Relaxed structures from a DFT study of the aqueous equilibrium [Co(C2O4)(H2O)4] ⇌ [Co(C2O4)(OH)(H2O)3]⁻ + H⁺; ligand, in any protonation state: oxalate

They can include metastable forms and fragments. Learned potentials proposed many of the starting structures.

A dissolved species (2 C, 1 Co, 8 H and 8 O atoms, quartet), relaxed in B3LYP-D4 in a continuum of water:
19
pbc="F F F"
Co -0.097 0.172 -0.152
O 2.603 -1.795 2.176
C 1.652 -1.338 1.526
O 1.67 -0.267 0.831
C 0.28 -2.106 1.529
O -0.633 -1.582 0.807
O 0.167 -3.139 2.203
O -0.652 1.422 1.51
O 0.695 1.867 -1.173
O -2.043 0.526 -0.949
O 0.413 -0.995 -1.886
H -2.219 1.419 -1.286
H -0.007 1.395 2.235
H 0.868 2.644 -0.618
H 0.256 -1.946 -1.768
H -0.042 -0.758 -2.71
H 0.182 2.196 -1.929
H -0.776 2.364 1.31
H -2.32 -0.078 -1.657

A dissolved species (2 C, 1 Co, 10 H and 9 O atoms, quartet), relaxed in B3LYP-D4 in a continuum of water:
22
pbc="F F F"
Co -0.567 -0.228 0.311
O 3.432 2.548 -1.137
C 2.785 1.581 -0.685
O 3.168 0.758 0.202
C 1.373 1.301 -1.239
O 0.409 1.46 -0.416
O 1.257 0.865 -2.404
O -0.617 0.722 2.224
O -0.536 -1.073 -1.658
O -2.531 0.589 0.056
O -1.533 -1.967 1.051
O 1.322 -1.078 0.733
H -2.5 -1.902 1.117
H -2.961 0.338 -0.778
H -1.403 -1.119 -2.092
H -1.047 0.208 2.926
H 2.071 -0.425 0.567
H -1.361 -2.781 0.551
H 1.537 -1.869 0.216
H 0.004 -0.441 -2.193
H -2.56 1.56 0.076
H 0.258 0.954 2.575

A dissolved species (2 C, 1 Co, 6 H and 7 O atoms, quartet), relaxed in B3LYP-D4 in a continuum of water:
16
pbc="F F F"
Co -0.043 0.235 -0.101
O -0.585 -1.508 0.756
C 0.385 -2.107 1.35
O 0.299 -3.184 1.945
C 1.774 -1.367 1.287
O 1.773 -0.257 0.646
O 2.753 -1.878 1.837
O -2.118 0.453 -0.697
O 0.422 0.39 -2.098
O -0.344 2.042 0.84
H -2.592 -0.395 -0.694
H -2.285 0.832 -1.575
H 1.323 0.658 -2.342
H -0.179 0.854 -2.705
H -1.018 2.652 0.497
H 0.435 2.581 1.054

A dissolved species (2 C, 1 Co, 8 H and 8 O atoms, quartet), relaxed in B3LYP-D4 in a continuum of water:
19
pbc="F F F"
Co -0.177 0.16 -0.15
O 2.492 -1.932 2.101
C 1.543 -1.419 1.49
O 1.605 -0.377 0.755
C 0.116 -2.07 1.603
O -0.796 -1.494 0.922
O -0.037 -3.07 2.32
O -0.537 1.528 1.47
O 0.702 1.728 -1.301
O -2.118 0.646 -0.883
O 0.069 -1.144 -1.852
H -2.228 1.536 -1.256
H 0.145 1.484 2.16
H 1.057 2.47 -0.787
H 0.503 -0.736 -2.619
H 0.584 -1.945 -1.662
H 0.138 2.129 -1.982
H -0.595 2.467 1.227
H -2.468 0.04 -1.556

A dissolved species (2 C, 1 Co, 8 H and 8 O atoms, quartet), relaxed in B3LYP-D4 in a continuum of water:
19
pbc="F F F"
Co 0.094 -0.121 -0.19
O 0.734 0.845 1.525
C -0.196 1.327 2.254
O -0.039 1.922 3.33
C -1.652 1.127 1.694
O -1.724 0.469 0.603
O -2.611 1.599 2.32
O 2.042 -0.78 -0.746
O -0.156 -2.025 0.782
O -0.761 -0.903 -1.978
O 0.391 1.721 -1.265
H -0.982 -2.087 1.289
H 2.093 -1.502 -1.393
H -1.302 -1.702 -1.872
H 0.764 2.431 -0.718
H 0.963 1.671 -2.048
H -0.153 -2.801 0.198
H 2.644 -0.093 -1.074
H -0.151 -1.096 -2.709

A dissolved species (2 C, 1 Co, 10 H and 9 O atoms, quartet), relaxed in B3LYP-D4 in a continuum of water:
22
pbc="F F F"
Co 0.196 0.37 0.354
O -2.382 -0.988 -2.062
C -1.406 -1.719 -1.745
O -1.451 -2.753 -1.025
C -0.014 -1.272 -2.231
O 0.634 -0.474 -1.469
O 0.403 -1.701 -3.321
O -1.832 0.852 -0.069
O 0.881 2.254 -0.398
O 2.175 -0.117 1.01
O -0.475 -1.49 1.231
O -0.117 1.391 2.204
H 1.038 2.944 0.267
H 2.774 0.64 1.115
H -0.738 0.954 2.808
H -0.797 -2.114 0.538
H -2.19 0.347 -0.836
H -1.971 1.789 -0.275
H 0.68 1.561 2.732
H 2.639 -0.733 0.419
H 0.255 -1.951 1.672
H 1.698 2.209 -0.921

A dissolved species (2 C, 1 Co, 6 H and 7 O atoms, quartet), relaxed in B3LYP-D4 in a continuum of water:
16
pbc="F F F"
Co 0.12 -0.175 -0.133
O -0.83 0.508 1.509
C -1.613 1.499 1.27
O -2.299 2.084 2.111
C -1.666 1.968 -0.233
O -0.921 1.306 -1.039
O -2.396 2.914 -0.543
O 2.046 0.39 -0.583
O -0.551 -1.79 -1.217
O 1.004 -1.684 1.149
H 1.883 -2.004 0.887
H -0.073 -2.634 -1.165
H 2.764 -0.263 -0.543
H 1.107 -1.382 2.066
H -0.775 -1.656 -2.152
H 2.198 0.92 -1.383

A dissolved species (2 C, 1 Co, 8 H and 8 O atoms, quartet), relaxed in B3LYP-D4 in a continuum of water:
19
pbc="F F F"
Co -0.033 -0.28 -0.009
O 0.411 0.855 -1.678
C 0.596 2.098 -1.454
O 0.877 2.953 -2.306
C 0.44 2.534 0.048
O 0.583 3.727 0.349
O 0.173 1.586 0.861
O -2.118 -0.041 -0.52
O -0.075 -2.142 -1.044
O 2.027 -0.689 0.451
O -0.649 -1.221 1.804
H -2.363 0.871 -0.746
H -2.743 -0.311 0.173
H -0.869 -2.292 -1.582
H 0.021 -2.939 -0.498
H 2.178 -1.42 1.072
H 2.493 0.073 0.832
H 0.008 -1.225 2.519
H -0.957 -2.139 1.729

A dissolved species (2 C, 1 Co, 8 H and 8 O atoms, quartet), relaxed in B3LYP-D4 in a continuum of water:
19
pbc="F F F"
Co -0.173 0.163 -0.155
O 2.483 -1.924 2.114
C 1.537 -1.413 1.497
O 1.604 -0.376 0.757
C 0.109 -2.061 1.608
O -0.799 -1.488 0.919
O -0.049 -3.057 2.329
O -0.532 1.537 1.46
O 0.717 1.715 -1.316
O -2.115 0.654 -0.879
O 0.059 -1.15 -1.856
H -2.234 1.551 -1.231
H 0.153 1.499 2.147
H 1.077 2.461 -0.808
H 0.564 -0.774 -2.595
H 0.504 -1.986 -1.641
H 0.158 2.115 -2.002
H -0.599 2.474 1.215
H -2.463 0.059 -1.563

A dissolved species with 12 outer waters (2 C, 1 Co, 32 H and 20 O atoms, quartet), relaxed in B3LYP-D4 in a continuum of water:
55
pbc="F F F"
Co -0.152 0.2 -0.404
O 2.654 -1.555 2.012
C 1.716 -1.218 1.27
O 1.612 -0.099 0.673
C 0.532 -2.206 1.028
O -0.459 -1.711 0.404
O 0.622 -3.377 1.432
O -0.98 1.2 1.29
O 0.496 2.08 -1.213
O -2.015 0.494 -1.429
O 0.561 -0.747 -2.219
H -1.806 0.879 -2.301
H -0.361 1.237 2.064
H 0.055 2.826 -0.743
H 1.544 -0.886 -2.237
H 0.132 -1.638 -2.347
H 0.217 2.132 -2.151
H -1.119 2.147 1.043
H -2.504 -0.346 -1.629
O -3.241 -1.889 -1.842
H -3.333 -2.144 -0.882
H -4.123 -1.961 -2.235
O -3.462 0.1 1.938
H -4.116 0.636 1.465
H -2.594 0.513 1.72
O -0.822 3.795 0.466
H -0.279 4.119 1.233
H -1.512 4.457 0.308
O 0.677 4.3 2.652
H 1.588 4.575 2.469
H 0.748 3.364 2.962
O -0.479 -4.951 -0.573
H -1.36 -5.275 -0.329
H -0.167 -4.449 0.215
O 3.318 0.778 3.312
H 3.816 1.363 2.721
H 3.226 -0.068 2.811
O 3.866 0.978 -0.389
H 3.062 0.693 0.109
H 3.656 1.867 -0.711
O -0.473 1.31 -3.699
H -0.016 0.478 -3.433
H -0.325 1.419 -4.65
O -3.072 -2.408 0.785
H -3.325 -1.558 1.217
H -2.095 -2.316 0.688
O 3.26 -0.991 -2.23
H 3.573 -0.25 -1.655
H 3.654 -0.827 -3.1
O -0.808 -3.045 -2.596
H -0.665 -3.72 -1.891
H -1.711 -2.699 -2.418
O 0.726 1.63 3.378
H 1.666 1.308 3.367
H 0.398 1.455 4.273

A dissolved species (2 C, 1 Co, 7 H and 8 O atoms, charge -1, quartet), relaxed in B3LYP-D4 in a continuum of water:
18
pbc="F F F"
Co -0.462 -0.354 0.159
O 0.398 1.199 -0.968
C 1.496 1.672 -0.532
O 2.176 2.555 -1.081
C 1.991 1.059 0.828
O 1.246 0.149 1.313
O 3.046 1.483 1.332
O -1.289 -1.631 1.387
O 0.839 -1.831 -0.882
O -1.927 -0.657 -1.457
O -1.859 1.224 0.863
H -2.144 1.069 1.777
H -1.676 -1.361 -2.076
H -0.649 -2.272 1.727
H 0.557 -2.748 -0.733
H 1.74 -1.788 -0.524
H -2.042 0.133 -2.01
H -1.441 2.1 0.875

A dissolved species (2 C, 1 Co, 5 H and 7 O atoms, charge -1, quartet), relaxed in B3LYP-D4 in a continuum of water:
15
pbc="F F F"
Co 0.659 0.141 -0.3
O 0.719 0.014 1.737
C -0.361 -0.294 2.348
O -0.489 -0.395 3.576
C -1.594 -0.555 1.413
O -2.686 -0.855 1.922
O -1.352 -0.43 0.171
O 2.448 0.535 -0.912
O -0.335 1.871 -1.047
O 0.615 -1.706 -1.372
H -0.269 -2.004 -1.639
H -1.288 1.752 -1.195
H 2.754 1.418 -0.659
H 1.161 -1.743 -2.174
H 0.017 2.251 -1.869

A dissolved species (2 C, 1 Co, 3 H and 6 O atoms, charge -1, quartet), relaxed in B3LYP-D4 in a continuum of water:
12
pbc="F F F"
Co 0.043 -0.187 0.835
O -0.851 1.235 -0.283
C -0.238 1.466 -1.386
O -0.571 2.306 -2.227
C 1.037 0.578 -1.649
O 1.322 -0.263 -0.724
O 1.672 0.731 -2.697
O 0.491 -0.108 2.658
O -1.172 -1.856 0.619
H -2.028 -1.819 1.077
H 1.073 0.625 2.905
H -0.777 -2.707 0.872

A dissolved species (2 C, 1 Co, 9 H and 9 O atoms, charge -1, quartet), relaxed in B3LYP-D4 in a continuum of water:
21
pbc="F F F"
Co 0.439 -0.469 0.649
O 0.328 0.451 -1.243
C -0.444 1.437 -1.475
O -0.31 2.585 -0.994
C -1.683 1.14 -2.345
O -2.527 0.362 -1.806
O -1.773 1.677 -3.47
O 2.631 -0.356 0.381
O 0.636 -1.38 2.36
O -1.753 -0.506 0.618
O 0.348 1.576 1.487
O 0.53 -2.376 -0.467
H 2.904 0.473 -0.043
H 0.174 2.153 0.705
H -2.1 -0.23 -0.281
H 0.008 -1.053 3.02
H 1.112 -2.328 -1.242
H -2.092 -1.402 0.764
H 3.091 -0.362 1.236
H -0.418 1.7 2.068
H 0.897 -3.092 0.077

A dissolved species (2 C, 1 Co, 5 H and 7 O atoms, charge -1, quartet), relaxed in B3LYP-D4 in a continuum of water:
15
pbc="F F F"
Co -0.514 -0.108 0.154
O -0.022 -1.471 -1.336
C 0.853 -1.037 -2.157
O 1.287 -1.649 -3.143
C 1.406 0.407 -1.856
O 0.91 0.985 -0.827
O 2.265 0.891 -2.604
O -0.439 1.527 1.697
O 0.351 -1.214 1.713
O -2.422 -0.022 0.061
H -1.305 1.933 1.864
H 0.119 2.258 1.384
H 0.174 -2.169 1.728
H 0.174 -0.894 2.612
H -2.839 0.563 0.71

A dissolved species (2 C, 1 Co, 7 H and 8 O atoms, charge -1, quartet), relaxed in B3LYP-D4 in a continuum of water:
18
pbc="F F F"
Co -0.171 0.195 0.085
O -1.055 -1.318 -1.057
C -0.371 -1.666 -2.074
O -0.701 -2.524 -2.909
C 1.009 -0.925 -2.259
O 1.298 -0.062 -1.366
O 1.717 -1.217 -3.235
O -1.249 1.766 -0.444
O 1.22 1.492 1.231
O 0.685 -1.285 1.416
O -1.978 0.216 1.541
H 0.041 -1.887 1.822
H -2.092 1.067 1.056
H -0.743 2.589 -0.482
H 0.88 2.399 1.301
H 2.07 1.583 0.77
H 1.168 -0.889 2.159
H -1.728 0.467 2.444

A dissolved species (2 C, 1 Co, 9 H and 9 O atoms, charge -1, quartet), relaxed in B3LYP-D4 in a continuum of water:
21
pbc="F F F"
Co 0.253 0.826 0.076
O -1.674 -3.713 1.697
C -1.203 -2.856 0.918
O -1.444 -2.746 -0.323
C -0.212 -1.809 1.466
O -0.611 -0.603 1.461
O 0.936 -2.193 1.796
O 2.17 -0.174 0.425
O -1.738 1.675 -0.405
O 0.558 2.256 1.361
O -0.213 -0.648 -1.43
O 1.077 1.973 -1.611
H 1.942 -0.948 0.996
H 2.552 -0.555 -0.381
H -1.945 1.696 -1.353
H -1.794 2.599 -0.116
H 0.924 1.919 2.191
H -0.703 -1.447 -1.07
H -0.761 -0.306 -2.152
H 1.484 2.796 -1.298
H 0.402 2.257 -2.248

A dissolved species (2 C, 1 Co, 5 H and 7 O atoms, charge -1, quartet), relaxed in B3LYP-D4 in a continuum of water:
15
pbc="F F F"
Co 0.509 -0.172 0.078
O -1.114 0.972 0.57
C -2.099 0.314 1.056
O -3.169 0.805 1.438
C -1.891 -1.245 1.157
O -0.762 -1.674 0.746
O -2.809 -1.941 1.613
O 2.131 -0.475 1.044
O 1.314 1.716 -0.846
O 0.446 -0.778 -1.93
H 2.85 0.137 0.833
H 0.775 2.476 -0.575
H 2.214 1.932 -0.552
H 1.071 -0.336 -2.527
H 0.534 -1.729 -2.105

A dissolved species (2 C, 1 Co, 5 H and 7 O atoms, charge -1, quartet), relaxed in B3LYP-D4 in a continuum of water:
15
pbc="F F F"
Co -0.192 -0.481 0.488
O 0.259 1.258 1.476
C 0.627 2.258 0.772
O 0.938 3.374 1.212
C 0.67 1.993 -0.774
O 0.338 0.816 -1.12
O 1.013 2.913 -1.536
O -0.665 -1.547 2.032
O 1.425 -1.63 -0.287
O -2.022 -0.598 -0.595
H -0.924 -2.453 1.81
H 1.64 -1.473 -1.221
H 1.363 -2.594 -0.185
H -1.958 -0.402 -1.544
H -2.51 -1.435 -0.526

A dissolved species (2 C, 1 Co, 3 H and 6 O atoms, charge -1, quartet), relaxed in B3LYP-D4 in a continuum of water:
12
pbc="F F F"
Co -0.873 -0.116 -0.323
O 0.489 -1.341 0.521
C 1.304 -0.729 1.301
O 2.211 -1.26 1.948
C 1.095 0.83 1.404
O 0.136 1.303 0.695
O 1.84 1.491 2.132
O -0.325 -0.097 -2.329
O -2.744 -0.27 -0.434
H 0.617 -0.259 -2.504
H -3.205 -0.26 0.417
H -0.546 0.708 -2.827

A dissolved species (2 C, 1 Co, 7 H and 8 O atoms, charge -1, quartet), relaxed in B3LYP-D4 in a continuum of water:
18
pbc="F F F"
Co 0.362 -0.18 0.396
O 1.04 1.539 -0.639
C 0.304 1.931 -1.6
O 0.523 2.908 -2.335
C -0.991 1.071 -1.841
O -1.124 0.067 -1.07
O -1.781 1.408 -2.739
O -0.672 1.248 1.759
O 1.182 -1.688 -1.015
O -0.898 -1.764 1.267
O 1.877 -0.483 1.596
H 1.544 -2.473 -0.574
H 2.137 0.323 2.064
H -0.532 -2.108 2.097
H -1.136 1.94 1.262
H -1.358 0.828 2.302
H 0.503 -2.028 -1.619
H -0.98 -2.54 0.69

A dissolved species (2 C, 1 Co, 5 H and 7 O atoms, charge -1, quartet), relaxed in B3LYP-D4 in a continuum of water:
15
pbc="F F F"
Co -0.342 -0.407 -0.148
O 1.605 -1.09 -0.403
C 2.445 -0.163 -0.655
O 3.658 -0.318 -0.852
C 1.847 1.294 -0.71
O 0.59 1.383 -0.485
O 2.599 2.245 -0.958
O -2.141 0.837 0.372
O -0.4 -0.84 1.906
O -1.373 -1.515 -1.314
H -2.909 0.637 -0.187
H -1.957 1.777 0.212
H -0.023 -1.692 2.179
H -1.271 -0.783 2.331
H -2.328 -1.365 -1.287

A dissolved species (2 C, 1 Co, 9 H and 9 O atoms, charge -1, quartet), relaxed in B3LYP-D4 in a continuum of water:
21
pbc="F F F"
Co -0.148 0.718 0.379
O 0.6 -1.793 -4.076
C 0.075 -1.482 -2.984
O -1.155 -1.559 -2.686
C 0.973 -0.958 -1.845
O 0.811 0.257 -1.513
O 1.734 -1.772 -1.267
O 1.062 -0.888 1.213
O -1.065 2.336 -0.186
O 1.616 1.938 0.913
O -1.079 0.679 2.38
O -1.711 -0.684 -0.204
H -0.432 0.641 3.104
H 2.24 1.449 1.473
H 1.484 -1.318 0.426
H -2.01 2.306 0.019
H -1.775 -1.46 0.372
H -1.555 -1.042 -1.126
H 1.381 2.727 1.428
H -1.585 1.491 2.542
H 0.54 -1.585 1.64

A dissolved species (2 C, 1 Co, 7 H and 8 O atoms, charge -1, quartet), relaxed in B3LYP-D4 in a continuum of water:
18
pbc="F F F"
Co 0.222 -0.179 0.356
O 1.145 1.437 -0.62
C 0.575 1.833 -1.686
O 0.957 2.765 -2.414
C -0.728 1.044 -2.077
O -1.03 0.083 -1.296
O -1.363 1.387 -3.087
O -0.777 1.373 1.738
O 1.166 -1.802 -0.773
O -1.173 -1.688 1.104
O 1.401 -0.231 1.935
H 1.286 -1.582 -1.711
H 1.533 -1.12 2.293
H -1.767 -2.041 0.422
H -1.632 1.072 2.084
H -0.111 1.032 2.372
H 2.057 -2.01 -0.449
H -1.76 -1.372 1.811

A dissolved species with 12 outer waters (2 C, 1 Co, 31 H and 20 O atoms, charge -1, quartet), relaxed in B3LYP-D4 in a continuum of water:
54
pbc="F F F"
Co -0.478 -0.076 -0.095
O 0.272 1.69 -1.003
C 1.512 1.888 -0.842
O 2.198 2.686 -1.513
C 2.185 1.04 0.289
O 1.424 0.171 0.819
O 3.367 1.268 0.591
O -1.065 -1.747 0.861
O 0.427 -1.048 -1.828
O -2.247 0.23 -1.298
O -1.485 1.141 1.475
H -2.358 0.689 1.563
H -2.943 -0.472 -1.273
H -0.509 -1.906 1.639
H 0.174 -1.992 -1.984
H 0.084 -0.556 -2.609
H -1.954 0.319 -2.229
H -1.652 2.037 1.096
O 4.991 -0.328 2.202
H 4.488 -0.649 2.983
H 4.35 0.205 1.682
O -0.259 -3.667 -2.274
H -1.027 -3.762 -1.654
H -0.634 -3.772 -3.161
O 1.161 -1.295 3.118
H 1.402 -0.822 2.288
H 0.54 -0.664 3.552
O -0.531 0.707 4.035
H -0.884 0.94 3.143
H -1.311 0.446 4.548
O 3.546 -1.312 4.415
H 3.509 -0.641 5.113
H 2.642 -1.304 4.004
O -3.412 -0.798 1.707
H -3.969 -0.942 0.922
H -2.55 -1.245 1.453
O -0.812 0.552 -3.717
H -1.021 0.247 -4.612
H -0.259 1.367 -3.831
O -4.12 -1.726 -0.992
H -4.715 -1.954 -1.721
H -3.544 -2.521 -0.847
O 0.823 2.763 -3.965
H 1.306 2.84 -3.109
H 0.315 3.585 -4.038
O -2.24 -3.604 -0.431
H -2.443 -4.367 0.13
H -1.735 -2.93 0.16
O -1.528 3.503 0.068
H -2.316 3.627 -0.483
H -0.895 3.014 -0.501
O 4.888 3.283 -1.562
H 5.341 2.85 -0.823
H 3.946 3.013 -1.461

A dissolved species with 12 outer waters (2 C, 1 Co, 31 H and 20 O atoms, charge -1, quartet), relaxed in B3LYP-D4 in a continuum of water:
54
pbc="F F F"
Co -0.162 -0.291 -0.412
O 0.661 1.289 -1.576
C 1.749 1.786 -1.146
O 2.415 2.669 -1.711
C 2.241 1.201 0.222
O 1.465 0.347 0.755
O 3.327 1.58 0.693
O -0.887 -1.784 0.741
O 1.208 -1.65 -1.446
O -1.695 -0.771 -1.902
O -1.458 1.256 0.413
H -1.983 0.867 1.143
H -1.619 -1.737 -2.071
H -0.176 -2.253 1.214
H 0.73 -2.462 -1.679
H 1.942 -1.947 -0.841
H -1.562 -0.273 -2.735
H -2.09 1.647 -0.236
O 4.242 -0.721 2.045
H 3.597 -0.92 2.757
H 3.95 0.142 1.676
O 3.089 -2.569 0.263
H 2.453 -2.956 0.908
H 3.56 -1.887 0.797
O -3.107 2.272 -1.576
H -2.5 2.068 -2.326
H -3.706 1.492 -1.527
O -1.231 1.463 -3.466
H -1.035 1.837 -4.337
H -0.407 1.554 -2.926
O 2.235 -1.429 3.912
H 2.385 -1.565 4.859
H 1.544 -0.716 3.838
O 0.457 0.511 3.331
H -0.465 0.193 3.2
H 0.83 0.54 2.421
O -2.082 -0.38 2.539
H -1.679 -1.035 1.866
H -2.819 -0.832 2.972
O 4.742 3.994 -1.042
H 4.815 4.611 -1.785
H 3.916 3.486 -1.223
O -1.33 -3.399 -1.31
H -1.23 -2.88 -0.45
H -2.117 -3.952 -1.2
O -4.322 -0.191 -1.238
H -3.419 -0.518 -1.463
H -4.896 -0.534 -1.939
O 1.209 -3.266 2.17
H 1.066 -4.144 2.552
H 1.561 -2.704 2.904
O -4.414 4.661 -2.01
H -5.028 4.512 -2.744
H -3.969 3.789 -1.876
